Relaxed surfaces of Ta3Nb2B6 (Cmmm)

Miller indices refer to the conventional cell with roughly a = 3.2 Å, b = 22.8 Å, c = 3.3 Å. A slab's termination, or an adsorbate's site, needn't be the most stable one. Unless it was free, the lattice is the bulk crystal's, which may come from another functional.

A (010) slab (6 B, 2 Nb and 3 Ta atoms), relaxed in RPBE with the first 5 atoms held:
11
Lattice="3.17 0 0 0 3.3182 0 0 0 24.5114" pbc="T T F"
Ta 0 1.659 6.207
B 1.585 0 6.947
B 0 0 7.936
Ta 1.585 1.659 8.716
Nb 0 0 10.583
B 1.585 1.659 11.32
B 0 1.659 12.281
Ta 1.585 0 13.183
B 0 1.659 14.126
B 1.585 1.659 15.042
Nb 0 0 15.757

A (010) slab with H added as an adsorbate (24 B, 1 H, 8 Nb and 12 Ta atoms), relaxed in RPBE with the first 24 atoms held:
45
Lattice="0 6.6364 0 -6.34 -3.3182 0 0 0 24.5114" pbc="T T F"
Nb -3.17 0 6.249
Nb 0 0 6.249
Nb -3.17 3.318 6.249
Nb 0 3.318 6.249
B -4.755 -1.659 6.963
B -4.755 1.659 6.963
B -1.585 1.659 6.963
B -1.585 4.977 6.963
B -3.17 -1.659 7.879
B -3.17 1.659 7.879
B 0 1.659 7.879
B 0 4.977 7.879
Ta -4.755 0 8.824
Ta -1.585 0 8.824
Ta -4.755 3.318 8.824
Ta -1.585 3.318 8.824
B -3.17 -1.659 9.72
B -3.17 1.659 9.72
B 0 1.659 9.72
B 0 4.977 9.72
B -4.755 -1.659 10.689
B -4.755 1.659 10.689
B -1.585 1.659 10.689
B -1.585 4.977 10.689
Nb -6.339 -3.318 11.419
Nb -6.339 0 11.419
Nb -3.171 0 11.419
Nb -3.171 3.318 11.419
Ta -4.741 -1.659 13.292
Ta -4.769 1.659 13.292
Ta -1.585 1.659 13.253
Ta -1.585 4.977 13.287
B -6.337 -3.303 14.069
B -6.337 -0.015 14.069
B -3.173 0.015 14.069
B -3.173 3.303 14.069
B -1.585 -0.022 15.014
B -1.585 3.341 15.014
B -4.755 0 15.076
B -4.755 3.318 15.076
Ta -3.178 -1.659 15.77
Ta -6.332 1.659 15.77
Ta -3.051 1.659 15.852
Ta -0.119 1.659 15.852
H -1.585 1.659 17.163

A (010) slab with H added as an adsorbate (24 B, 1 H, 8 Nb and 12 Ta atoms), relaxed in RPBE with the first 20 atoms held:
45
Lattice="0 6.6364 0 -6.34 -3.3182 0 0 0 24.5114" pbc="T T F"
Ta -3.17 -1.659 6.207
Ta -3.17 1.659 6.207
Ta 0 1.659 6.207
Ta 0 4.977 6.207
B -4.755 0 6.947
B -1.585 0 6.947
B -4.755 3.318 6.947
B -1.585 3.318 6.947
B -3.17 0 7.936
B 0 0 7.936
B -3.17 3.318 7.936
B 0 3.318 7.936
Ta -4.755 -1.659 8.716
Ta -4.755 1.659 8.716
Ta -1.585 1.659 8.716
Ta -1.585 4.977 8.716
Nb -3.17 0 10.583
Nb 0 0 10.583
Nb -3.17 3.318 10.583
Nb 0 3.318 10.583
B -4.755 -1.661 11.313
B -4.755 1.661 11.313
B -1.585 1.659 11.318
B -1.585 4.977 11.318
B -3.167 1.661 12.278
B -0.003 1.657 12.278
B -3.167 4.975 12.278
B -0.003 4.979 12.278
Ta -4.755 0 13.178
Ta -1.588 0 13.185
Ta -4.755 3.318 13.168
Ta -1.582 3.318 13.185
B -3.163 1.667 14.127
B -0.007 1.652 14.127
B -3.163 4.97 14.127
B -0.007 4.985 14.127
B -4.755 -1.622 14.997
B -4.755 1.622 14.997
B -1.585 1.659 15.064
B -1.585 4.977 15.064
Nb -3.168 0 15.741
Nb -0.002 3.318 15.741
Nb -6.241 3.318 15.802
Nb -3.269 3.318 15.802
H -4.755 3.318 17.119

A (010) slab with H added as an adsorbate (24 B, 1 H, 8 Nb and 12 Ta atoms), relaxed in RPBE with the first 24 atoms held:
45
Lattice="0 6.6364 0 -6.34 -3.3182 0 0 0 24.5114" pbc="T T F"
Nb -3.17 0 6.249
Nb 0 0 6.249
Nb -3.17 3.318 6.249
Nb 0 3.318 6.249
B -4.755 -1.659 6.963
B -4.755 1.659 6.963
B -1.585 1.659 6.963
B -1.585 4.977 6.963
B -3.17 -1.659 7.879
B -3.17 1.659 7.879
B 0 1.659 7.879
B 0 4.977 7.879
Ta -4.755 0 8.824
Ta -1.585 0 8.824
Ta -4.755 3.318 8.824
Ta -1.585 3.318 8.824
B -3.17 -1.659 9.72
B -3.17 1.659 9.72
B 0 1.659 9.72
B 0 4.977 9.72
B -4.755 -1.659 10.689
B -4.755 1.659 10.689
B -1.585 1.659 10.689
B -1.585 4.977 10.689
Nb -3.17 0 11.42
Nb -3.17 3.318 11.42
Nb 0 3.319 11.417
Nb 0 6.636 11.417
Ta -4.758 -1.659 13.278
Ta -4.765 1.659 13.287
Ta -1.582 1.659 13.278
Ta -1.575 4.977 13.287
B -3.17 0 14.039
B -3.17 3.318 14.039
B 0 0.008 14.07
B 0 3.31 14.07
B -4.761 -0.005 15.053
B -1.579 0.005 15.053
B -4.761 3.323 15.053
B -1.579 3.314 15.053
Ta -3.178 -1.659 15.743
Ta -3.162 1.659 15.743
Ta 0 4.977 15.795
Ta 0 1.659 15.9
H 0 1.659 17.742
